Relaxed structures: R-3m PtCoO2(01-12) on Pnnm InS(101)

4 cells of PtCoO2(01-12) on 1 of InS(101), with [01-1-1] along [10-1]; the film is strained by −2.9% and −5.0% in the plane and +3.4% along its normal. The learned potential PET-MAD placed the film on the substrate, for up to three pairs of terminations. DFT then relaxed up to 6 Å on each side of the interface, with the rest of the substrate held and the rest of the film rigid, and the same atoms of each slab alone.

The interface (20 Co, 32 In, 40 O, 20 Pt and 32 S atoms), relaxed in r2SCAN+rVV10:
144
Lattice="5.9813 0 0 0 10.6999 0 0 0 48" pbc="T T F"
S 3.587 1.556 7.105
S 0.596 3.794 7.063
S 0.738 7.026 7.174
S 3.728 9.033 7.177
In 3.274 6.56 7.312
In 0.283 9.495 7.306
In 1.133 1.46 7.475
In 4.133 3.897 7.471
In 0.435 6.563 9.703
In 3.429 9.486 9.711
S 0.762 1.569 10.071
S 3.756 3.79 10.071
S 3.869 7.008 10.079
S 0.878 9.044 10.076
In 4.206 1.359 10.362
In 1.222 3.999 10.373
In 3.679 6.625 12.636
In 0.689 9.425 12.636
S 4.036 1.636 12.951
S 1.046 3.714 12.951
S 1.173 6.986 13.062
S 4.163 9.064 13.062
In 1.529 1.275 13.377
In 4.52 4.075 13.377
In 1.065 6.625 15.603
In 4.056 9.425 15.603
S 1.422 1.636 15.918
S 4.413 3.714 15.918
S 4.54 6.986 16.029
S 1.549 9.064 16.029
In 4.896 1.275 16.344
In 1.906 4.075 16.344
In 4.432 6.625 18.57
In 1.442 9.425 18.57
S 4.789 1.636 18.884
S 1.798 3.714 18.884
S 1.925 6.986 18.996
S 4.916 9.064 18.996
In 2.282 1.275 19.311
In 5.273 4.075 19.311
In 1.818 6.625 21.537
In 4.809 9.425 21.537
S 2.175 1.636 21.851
S 5.165 3.714 21.851
S 5.292 6.986 21.963
S 2.301 9.064 21.963
In 5.649 1.275 22.277
In 2.658 4.075 22.277
In 5.176 6.656 24.499
In 2.119 9.43 24.515
S 5.539 1.627 24.791
S 2.583 3.704 24.804
S 2.652 7.006 24.933
S 5.624 9.059 25.031
In 0.07 4.084 25.114
In 3.036 1.249 25.27
In 2.519 6.735 27.462
S 0.044 3.761 27.609
In 5.401 9.417 27.665
S 2.908 1.715 27.794
In 3.605 4.21 27.904
In 0.394 1.29 28.178
S 0.16 7.061 28.207
S 2.903 9.072 28.173
O 4.382 2.224 30.146
O 4.324 4.83 30.073
O 4.303 7.487 30.075
O 4.397 10.255 30.07
Co 3.263 8.89 30.522
Co 3.308 0.864 30.663
Co 3.264 3.507 30.734
Pt 0.205 4.821 30.727
Co 3.245 6.188 30.681
Pt 0.185 7.512 30.656
Pt 0.246 10.222 30.706
Pt 0.241 2.189 30.761
O 2.094 7.549 31.211
O 2.139 10.219 31.222
O 2.128 2.169 31.302
O 2.085 4.843 31.291
O 3.763 8.86 32.421
O 3.773 0.837 32.486
O 3.763 3.523 32.546
O 3.749 6.192 32.485
Pt 5.631 0.827 33.119
Co 2.642 2.169 33.103
Pt 5.626 3.521 33.133
Co 2.626 4.86 33.099
Pt 5.615 6.201 33.096
Co 2.631 7.541 33.051
Pt 5.625 8.854 33.059
Co 2.647 10.192 33.053
O 1.517 0.826 33.706
O 1.512 3.513 33.715
O 1.5 6.205 33.7
O 1.509 8.867 33.684
O 3.18 2.176 34.919
O 3.179 4.855 34.916
O 3.179 7.529 34.894
O 3.181 10.2 34.9
Co 2.055 0.84 35.52
Pt 5.045 2.178 35.52
Co 2.055 3.515 35.52
Pt 5.045 4.853 35.52
Co 2.055 6.19 35.52
Pt 5.045 7.528 35.52
Co 2.055 8.865 35.52
Pt 5.045 10.203 35.52
O 0.929 2.178 36.127
O 0.929 4.853 36.127
O 0.929 7.527 36.127
O 0.929 10.203 36.127
O 2.608 0.839 37.318
O 2.608 3.514 37.318
O 2.608 6.189 37.318
O 2.608 8.864 37.318
Pt 4.48 0.839 37.901
Co 1.492 2.176 37.95
Pt 4.48 3.514 37.901
Co 1.492 4.851 37.95
Pt 4.48 6.189 37.901
Co 1.492 7.526 37.95
Pt 4.48 8.864 37.901
Co 1.492 10.2 37.95
O 0.367 0.838 38.548
O 0.367 3.513 38.548
O 0.367 6.188 38.548
O 0.367 8.863 38.548
O 2.039 2.174 39.766
O 2.039 4.849 39.766
O 2.039 7.524 39.766
O 2.039 10.199 39.766
Pt 3.94 2.178 40.301
Pt 3.94 4.853 40.301
Pt 3.94 7.528 40.301
Pt 3.94 10.203 40.301
Co 0.843 0.835 40.353
Co 0.843 3.51 40.353
Co 0.843 6.185 40.353
Co 0.843 8.86 40.353
O 5.769 2.173 40.973
O 5.769 4.848 40.973
O 5.769 7.522 40.973
O 5.769 10.197 40.973

The strained slab of R-3m PtCoO2(01-12) alone (20 Co, 40 O and 20 Pt atoms), relaxed in r2SCAN+rVV10:
80
Lattice="5.9813 0 0 0 10.6999 0 0 0 24" pbc="T T F"
O 4.36 2.181 6.545
O 4.36 4.856 6.545
O 4.36 7.531 6.545
O 4.36 10.206 6.545
Co 3.308 0.844 7.155
Pt 0.217 2.181 7.198
Co 3.308 3.518 7.155
Pt 0.217 4.856 7.198
Co 3.308 6.194 7.155
Pt 0.217 7.531 7.198
Co 3.308 8.868 7.155
Pt 0.217 10.206 7.198
O 2.119 2.181 7.745
O 2.119 4.856 7.745
O 2.119 7.531 7.745
O 2.119 10.206 7.745
O 3.772 0.843 8.97
O 3.772 3.518 8.97
O 3.772 6.193 8.97
O 3.772 8.868 8.97
Pt 5.633 0.843 9.586
Co 2.643 2.181 9.559
Pt 5.633 3.518 9.586
Co 2.643 4.856 9.559
Pt 5.633 6.193 9.586
Co 2.643 7.531 9.559
Pt 5.633 8.868 9.586
Co 2.643 10.206 9.559
O 1.517 0.843 10.184
O 1.517 3.518 10.184
O 1.517 6.193 10.184
O 1.517 8.868 10.184
O 3.189 2.181 11.392
O 3.189 4.856 11.392
O 3.189 7.531 11.392
O 3.189 10.206 11.392
Co 2.065 0.843 12.002
Pt 5.055 2.181 12.002
Co 2.065 3.518 12.002
Pt 5.055 4.856 12.002
Co 2.065 6.193 12.002
Pt 5.055 7.531 12.002
Co 2.065 8.868 12.002
Pt 5.055 10.206 12.002
O 0.939 2.181 12.609
O 0.939 4.856 12.609
O 0.939 7.53 12.609
O 0.939 10.206 12.609
O 2.618 0.842 13.8
O 2.618 3.517 13.8
O 2.618 6.192 13.8
O 2.618 8.867 13.8
Pt 4.49 0.842 14.383
Co 1.503 2.179 14.431
Pt 4.49 3.517 14.383
Co 1.503 4.854 14.431
Pt 4.49 6.192 14.383
Co 1.503 7.529 14.431
Pt 4.49 8.867 14.383
Co 1.503 10.204 14.431
O 0.378 0.841 15.03
O 0.378 3.516 15.03
O 0.378 6.191 15.03
O 0.378 8.866 15.03
O 2.049 2.177 16.248
O 2.049 4.852 16.248
O 2.049 7.527 16.248
O 2.049 10.202 16.248
Co 0.853 0.838 16.835
Pt 3.95 2.181 16.783
Co 0.853 3.513 16.835
Pt 3.95 4.856 16.783
Co 0.853 6.188 16.835
Pt 3.95 7.531 16.783
Co 0.853 8.863 16.835
Pt 3.95 10.206 16.783
O 5.779 2.176 17.455
O 5.779 4.851 17.455
O 5.779 7.526 17.455
O 5.779 10.2 17.455
